Relaxed structures from a DFT study of an O vacancy near the interface of amorphous HfO2 on amorphous InGaZnO4

They can include metastable forms and reference structures, such as a clean host or a free molecule. Learned potentials proposed many of the starting structures, and made any amorphous part.

A periodic cell (Ga20Hf40In20O159Zn20), relaxed in HSE06:
259
Lattice="11 0 0 0 11 0 0 0 26.3517" pbc="T T T"
O 7.875 1.067 0.052
O 6.056 8.413 0.109
In 1.711 9.317 0.256
O 4.368 5.727 0.427
O 5.171 0.09 0.472
Ga 0.864 4.332 0.723
O 3.432 8.282 0.661
In 9.536 2.146 0.899
O 10.388 5.611 0.889
Zn 5.229 2.029 1.009
O 0.183 7.978 1.127
O 7.662 9.793 1.51
Zn 6.969 7.491 1.602
O 7.183 5.42 1.695
In 4.838 9.569 1.815
In 1.877 1.041 1.927
In 9.696 9.541 1.884
O 0.737 10.298 1.862
O 0.767 2.848 1.998
O 1.844 5.375 1.974
Zn 7.271 0.6 2.074
O 3.642 2.152 2.207
Ga 8.999 5.513 2.229
In 3.635 6.607 2.2
O 8.773 7.45 2.325
O 6.607 2.423 2.377
Ga 0.644 6.766 2.464
O 9.234 3.669 2.636
O 9.253 0.878 2.661
O 5.347 7.755 2.782
O 3.202 10.446 2.818
Zn 2.952 3.78 2.913
Zn 6.191 4.218 2.937
O 1.977 7.832 3.107
O 5.854 10.845 3.399
O 4.494 4.907 3.47
O 10.46 5.927 3.634
Ga 1.636 9.62 3.576
Zn 4.235 0.93 3.713
In 0.099 3.85 3.799
Zn 8.153 2.46 3.857
O 10.283 9.293 3.938
O 1.216 0.608 4.103
In 9.102 7.595 4.539
In 10.188 0.37 4.603
O 1.989 4.023 4.591
O 7.645 5.993 4.554
In 5.781 7.192 4.757
Ga 6.831 10.384 4.86
O 6.768 3.287 5.039
O 3.674 6.862 4.952
O 7.271 8.653 4.984
O 8.166 0.679 5.239
O 10.197 2.637 5.193
O 3.739 1.69 5.405
O 2.073 9.448 5.425
In 3.608 4.871 5.566
Ga 7.24 4.823 5.918
In 2.019 0.608 6.099
Zn 5.426 2.159 6.076
Ga 2.996 8.038 6.141
O 5.97 0.083 6.343
O 5.616 5.625 6.319
O 9.896 7.49 6.483
O 10.957 10.73 6.498
O 4.737 8.479 6.749
Zn 0.366 8.782 6.776
Ga 10.626 3.049 6.943
Ga 7.736 0.99 7.094
O 0.06 4.762 7.411
O 8.312 4.882 7.419
O 1.799 7.433 7.371
Ga 4.869 10.15 7.495
O 0.989 1.914 7.59
O 3.282 4.567 7.588
Ga 9.742 6.083 7.624
O 6.467 2.249 7.711
O 3.129 10.714 7.726
O 9.19 2.176 7.786
Zn 5.511 6.961 7.761
Zn 1.705 5.629 8.124
O 8.454 10.597 8.052
In 10.392 0.367 8.436
O 7.177 7.295 8.656
O 0.603 9.52 8.841
In 7.794 3.461 8.954
O 5.749 10.41 9.063
Zn 1.991 2.291 9.16
In 7.557 9.194 9.228
Ga 4.191 4.553 9.281
O 4.545 6.446 9.344
Ga 2.367 10.01 9.29
O 10.227 6.607 9.364
Zn 5.485 1.415 9.461
O 3.901 2.7 9.534
O 6.081 4.462 9.984
Ga 10.918 8.248 10.022
O 3.635 8.925 10.046
O 2.355 5.463 10.114
O 2.122 0.499 10.286
O 7.166 1.957 10.295
O 10.075 0.916 10.383
O 9.299 9.005 10.528
In 6.457 6.547 10.571
Ga 3.193 7.152 10.592
O 8.795 4.043 10.779
O 1.288 2.806 10.919
Ga 9.306 5.854 10.931
O 1.393 7.921 11.087
O 6.541 8.78 11.093
Ga 4.949 9.86 11.102
O 4.994 0.691 11.29
In 8.323 0.701 11.376
Zn 0.616 0.63 11.551
In 3.352 1.894 11.557
Ga 1.605 4.471 11.604
Zn 6.817 3.401 11.726
O 10.848 5.257 11.929
O 4.6 6.739 11.936
O 3.413 3.968 12.074
In 8.578 8.475 12.417
In 9.818 3.294 12.521
O 0.287 9.973 12.579
O 4.329 9.432 12.799
O 7.929 2.149 12.933
Ga 4.442 5.178 12.886
Ga 1.032 8.343 12.955
O 8.153 10.498 13.001
O 10.764 1.594 13.189
O 6.068 4.375 13.206
O 2.649 1.062 13.328
O 1.979 6.71 13.429
O 10.334 7.541 13.427
Zn 5.551 8.151 13.445
O 1.18 3.959 13.573
O 7.322 7.564 13.705
Zn 10.219 10.749 13.919
Hf 0.168 5.747 14.121
Zn 3.322 10.359 14.1
O 9.522 4.499 14.172
Hf 1.404 2.159 14.436
Hf 7.407 1.013 14.645
O 4.234 5.497 14.739
O 1.897 8.872 14.718
O 5.685 2.295 15.117
Zn 8.309 7.027 15.233
Hf 2.991 7.132 15.227
Hf 5.771 4.307 15.321
O 4.763 8.177 15.3
O 8.945 10.915 15.395
O 0.654 0.311 15.521
O 6.061 10.849 15.702
O 8.409 2.377 15.767
O 1.531 5.75 15.799
O 2.838 2.617 15.851
O 7.343 5.374 15.893
O 10.026 6.177 15.943
O 0.104 2.764 15.974
O 3.36 10.745 16.028
Hf 9.236 4.226 16.231
Hf 4.514 1.304 16.507
Hf 10.001 1.133 16.587
O 7.695 8.292 16.653
Hf 5.856 9.058 16.738
Hf 1.399 9.765 16.655
O 2.483 7.854 17.121
O 10.871 8.321 17.133
O 5.401 4.216 17.317
Hf 1.749 3.346 17.48
Hf 0.625 6.473 17.485
O 10.887 4.401 17.594
O 5.257 7.377 17.866
O 10.451 10.62 17.872
O 5.813 1.427 18.042
O 8.336 4.521 18.019
Hf 9.09 8.806 18.136
Hf 6.723 5.936 18.164
O 9.36 2.008 18.306
O 3.442 2.262 18.254
O 2.278 10.279 18.331
O 2.103 5.156 18.534
O 5.114 9.873 18.505
O 7.959 10.406 18.599
O 1.013 2.025 18.709
O 8.131 7.173 19.041
Hf 3.569 8.488 19.005
Hf 5.184 3.163 19.149
Hf 9.861 3.814 19.312
O 10.598 6.086 19.322
O 1.648 7.752 19.627
Hf 9.646 0.478 19.656
Hf 2.536 0.835 19.68
O 5.846 5.176 19.723
Hf 6.298 0.232 19.759
O 9.972 8.825 19.992
O 6.812 2.446 20.164
O 4.524 1.248 20.364
Hf 1.399 5.761 20.385
O 0.486 0.14 20.596
O 8.645 4.791 20.553
O 4.25 7.53 20.616
O 2.99 9.881 20.591
O 0.456 4.036 20.745
O 9.682 2.239 20.774
O 4.128 3.8 20.797
O 8.101 0.173 20.943
Hf 9.254 6.731 20.863
Hf 0.793 9.095 21.021
O 2.253 1.955 21.404
O 5.971 9.907 21.429
Hf 4.659 5.678 21.618
Hf 7.52 3.523 21.706
O 0.173 7.016 21.728
O 7.871 7.822 21.818
Hf 0.375 2.248 21.889
O 2.544 5.925 22.004
Hf 4.11 2.309 22.326
O 6.512 5.186 22.287
Hf 4.176 9.209 22.252
Hf 7.895 9.765 22.392
O 2.069 8.679 22.586
O 10.053 9.534 22.571
O 4.028 0.2 22.84
O 6.148 2.413 22.867
O 8.968 5.684 22.861
O 5.075 7.374 23.069
O 8.685 2.917 23.244
O 4.141 4.269 23.22
O 0.582 0.818 23.454
O 0.388 3.393 23.533
Hf 7.253 6.716 23.543
Hf 1.525 6.961 23.46
O 8.5 0.107 24.013
O 7.249 8.753 24.103
O 3.239 2.088 24.291
Hf 9.669 4.435 24.339
Hf 10.385 10.409 24.372
O 3.963 9.253 24.49
O 6.108 0.312 24.578
Hf 7.293 2.003 24.573
O 0.095 6.021 24.6
O 2.954 6.343 24.697
Hf 4.111 0.225 24.874
O 5.893 5.854 24.882
O 0.618 8.628 24.894
Hf 1.184 2.054 25.009
Hf 3.985 4.361 25.186
O 8.492 6.338 25.257
Hf 4.583 7.424 25.318
O 8.216 3.613 25.586
O 5.543 3.077 25.737
Hf 7.277 10.027 25.781
O 10.781 0.798 25.918
O 10.721 3.337 25.938
Hf 10.15 7.274 25.863
O 9.296 9.239 25.878
O 2.243 3.687 25.998
O 2.365 0.369 26.118
Zn 6.844 4.831 26.243

A periodic cell (Ga20Hf40In20O159Zn20), relaxed in HSE06:
259
Lattice="11 0 0 0 11 0 0 0 26.3517" pbc="T T T"
O 7.861 1.051 0.048
O 6.056 8.418 0.098
In 1.719 9.325 0.241
O 4.38 5.733 0.42
O 5.156 0.095 0.468
Ga 0.88 4.335 0.738
O 3.436 8.286 0.656
In 9.49 2.176 0.883
O 10.394 5.609 0.879
Zn 5.205 2.033 1.008
O 0.207 7.98 1.11
O 7.664 9.795 1.506
Zn 6.978 7.508 1.592
O 7.194 5.429 1.692
In 4.818 9.578 1.814
In 9.704 9.558 1.846
O 0.729 10.318 1.834
In 1.86 1.058 1.933
O 1.867 5.402 1.955
Zn 7.253 0.599 2.055
O 0.811 2.896 2.052
O 3.636 2.156 2.217
Ga 9.011 5.514 2.222
In 3.652 6.613 2.206
O 6.621 2.439 2.333
O 8.793 7.459 2.283
Ga 0.663 6.775 2.451
O 9.236 0.912 2.675
O 9.247 3.674 2.656
O 5.364 7.768 2.768
O 3.172 10.456 2.809
Zn 2.917 3.783 2.92
Zn 6.19 4.224 2.913
O 1.982 7.843 3.109
O 5.838 10.867 3.387
O 4.493 4.894 3.451
O 10.471 5.945 3.616
Ga 1.595 9.623 3.565
Zn 4.199 0.921 3.722
Zn 8.127 2.453 3.821
In 0.092 3.868 3.858
O 10.331 9.302 3.89
O 1.172 0.635 4.111
O 7.673 5.998 4.537
In 9.129 7.609 4.478
In 10.165 0.351 4.622
O 1.993 4.097 4.615
In 5.829 7.21 4.749
Ga 6.828 10.401 4.84
O 3.73 6.89 4.902
O 7.303 8.679 4.913
O 6.758 3.287 5.011
O 8.162 0.699 5.24
O 3.711 1.671 5.414
O 10.213 2.797 5.358
O 2.097 9.468 5.397
In 3.662 4.903 5.537
Ga 7.283 4.803 5.889
Zn 5.409 2.154 6.045
In 1.985 0.576 6.11
Ga 3.02 8.051 6.089
O 5.956 0.075 6.324
O 5.672 5.64 6.309
O 9.875 7.506 6.418
O 10.91 10.663 6.495
O 4.746 8.465 6.76
Zn 0.362 8.741 6.793
Ga 7.717 0.961 7.109
Ga 10.592 3.036 7.137
O 1.796 7.399 7.27
O 8.37 4.901 7.403
Ga 4.838 10.152 7.475
O 0.94 1.784 7.603
O 3.314 4.654 7.552
O 6.445 2.248 7.676
O 3.092 10.671 7.731
O 9.135 2.12 7.844
Ga 8.996 6.654 7.751
Zn 5.548 6.948 7.778
O 8.422 10.541 8.032
Zn 1.721 5.665 8.083
O 7.405 7.475 8.211
O 0.218 4.348 8.323
In 10.357 0.29 8.466
O 0.607 9.461 8.85
In 7.732 3.44 8.963
O 5.681 10.462 9.043
Zn 1.923 2.383 9.095
O 10.247 6.66 9.176
Ga 4.168 4.579 9.278
In 7.527 9.208 9.292
Ga 2.362 9.996 9.322
Zn 5.424 1.496 9.383
O 3.817 2.71 9.441
O 4.669 6.487 9.385
O 6.006 4.337 9.977
Ga 10.482 4.978 9.965
O 2.471 5.491 10.113
Ga 10.944 8.188 10.056
O 3.698 8.998 10.122
O 2.015 0.467 10.31
O 7.132 1.941 10.294
O 9.918 0.766 10.426
O 9.048 3.994 10.516
O 9.308 8.823 10.545
Ga 3.298 7.196 10.62
In 6.583 6.325 10.752
O 1.304 2.845 10.891
O 1.451 7.928 11.081
Ga 5.007 10.082 11.099
O 6.869 9.685 11.196
O 4.973 0.918 11.309
In 8.1 0.509 11.386
Zn 0.482 0.56 11.546
In 3.203 1.869 11.501
Ga 1.771 4.45 11.671
O 0.064 5.207 11.71
Zn 6.417 3.067 11.776
O 3.539 3.935 12.041
O 4.541 6.797 12.053
In 9.613 3.246 12.435
In 8.727 8.561 12.498
O 0.221 9.924 12.615
O 4.49 9.564 12.794
O 7.817 2.086 12.917
Ga 4.449 5.197 12.928
Ga 1.066 8.332 12.953
O 10.763 1.661 13.166
O 6.057 4.332 13.192
O 8.364 10.552 13.223
O 2.623 1.038 13.325
O 2.018 6.699 13.43
O 10.393 7.471 13.376
Zn 5.589 8.162 13.414
O 1.323 3.99 13.58
O 7.383 7.604 13.653
Zn 10.258 10.823 13.997
O 9.591 4.47 14.079
Hf 0.22 5.712 14.078
Zn 3.367 10.369 14.086
Hf 1.409 2.179 14.41
Hf 7.472 0.957 14.717
O 1.95 8.875 14.685
O 4.249 5.465 14.779
O 5.719 2.269 15.15
Zn 8.315 7.028 15.207
Hf 3.021 7.118 15.222
Hf 5.799 4.272 15.323
O 4.798 8.16 15.265
O 0.668 0.307 15.528
O 8.968 10.905 15.596
O 6.081 10.832 15.727
O 8.478 2.392 15.752
O 2.862 2.594 15.846
O 7.383 5.351 15.818
O 1.544 5.746 15.788
O 10.053 6.172 15.878
O 0.148 2.787 15.959
O 3.388 10.718 16.024
Hf 9.257 4.244 16.188
Hf 4.524 1.292 16.515
O 7.699 8.27 16.649
Hf 1.44 9.758 16.634
Hf 10.061 1.161 16.661
Hf 5.861 9.039 16.733
O 2.497 7.856 17.105
O 10.883 8.331 17.106
O 5.447 4.228 17.324
Hf 1.765 3.352 17.452
Hf 0.627 6.476 17.463
O 10.889 4.407 17.581
O 5.254 7.369 17.857
O 10.463 10.627 17.939
O 8.353 4.544 17.977
O 5.818 1.429 18.053
Hf 9.102 8.838 18.119
Hf 6.73 5.942 18.172
O 9.341 2.017 18.348
O 3.451 2.281 18.259
O 2.295 10.283 18.319
O 2.106 5.172 18.516
O 5.12 9.867 18.504
O 1.011 1.997 18.636
O 7.954 10.405 18.628
O 8.139 7.191 19.033
Hf 3.571 8.493 19.004
Hf 5.195 3.171 19.152
Hf 9.855 3.833 19.301
O 10.601 6.094 19.304
O 1.649 7.762 19.617
Hf 9.63 0.486 19.692
Hf 2.534 0.841 19.671
O 5.844 5.2 19.725
Hf 6.293 0.23 19.765
O 9.972 8.816 19.99
O 6.816 2.462 20.174
O 4.523 1.249 20.363
Hf 1.401 5.77 20.368
O 8.629 4.809 20.525
O 0.484 0.158 20.607
O 4.248 7.538 20.617
O 2.985 9.889 20.585
O 0.465 4.035 20.715
O 9.671 2.266 20.804
O 4.133 3.807 20.793
Hf 9.255 6.747 20.84
O 8.085 0.188 20.97
Hf 0.791 9.102 21.015
O 2.253 1.971 21.387
O 5.968 9.898 21.43
Hf 4.66 5.682 21.617
Hf 7.544 3.527 21.718
O 0.172 7.018 21.718
O 7.877 7.816 21.82
Hf 0.379 2.262 21.893
O 2.542 5.925 21.992
Hf 4.171 9.208 22.249
Hf 4.113 2.313 22.319
O 6.511 5.181 22.283
Hf 7.89 9.76 22.398
O 2.067 8.679 22.578
O 10.052 9.542 22.561
O 4.023 0.202 22.832
O 6.149 2.418 22.863
O 8.964 5.648 22.855
O 5.075 7.372 23.067
O 4.14 4.273 23.216
O 8.672 2.918 23.285
O 0.582 0.824 23.452
O 0.385 3.401 23.538
Hf 7.26 6.702 23.535
Hf 1.525 6.96 23.45
O 8.494 0.092 24.017
O 7.254 8.738 24.103
O 3.239 2.092 24.281
Hf 9.67 4.436 24.36
Hf 10.385 10.414 24.366
O 3.955 9.254 24.485
O 6.102 0.306 24.57
Hf 7.269 2.008 24.587
O 0.095 6.026 24.592
O 2.955 6.342 24.69
Hf 4.104 0.227 24.865
O 5.9 5.849 24.876
O 0.615 8.633 24.883
Hf 1.184 2.053 25.015
Hf 3.985 4.365 25.182
O 8.502 6.318 25.251
Hf 4.588 7.423 25.312
O 8.234 3.592 25.642
O 5.546 3.072 25.726
Hf 7.276 10.023 25.773
O 10.763 0.806 25.913
Hf 10.155 7.274 25.862
O 9.298 9.236 25.879
O 10.74 3.335 25.957
O 2.253 3.68 26.005
O 2.356 0.381 26.105
Zn 6.851 4.838 26.243
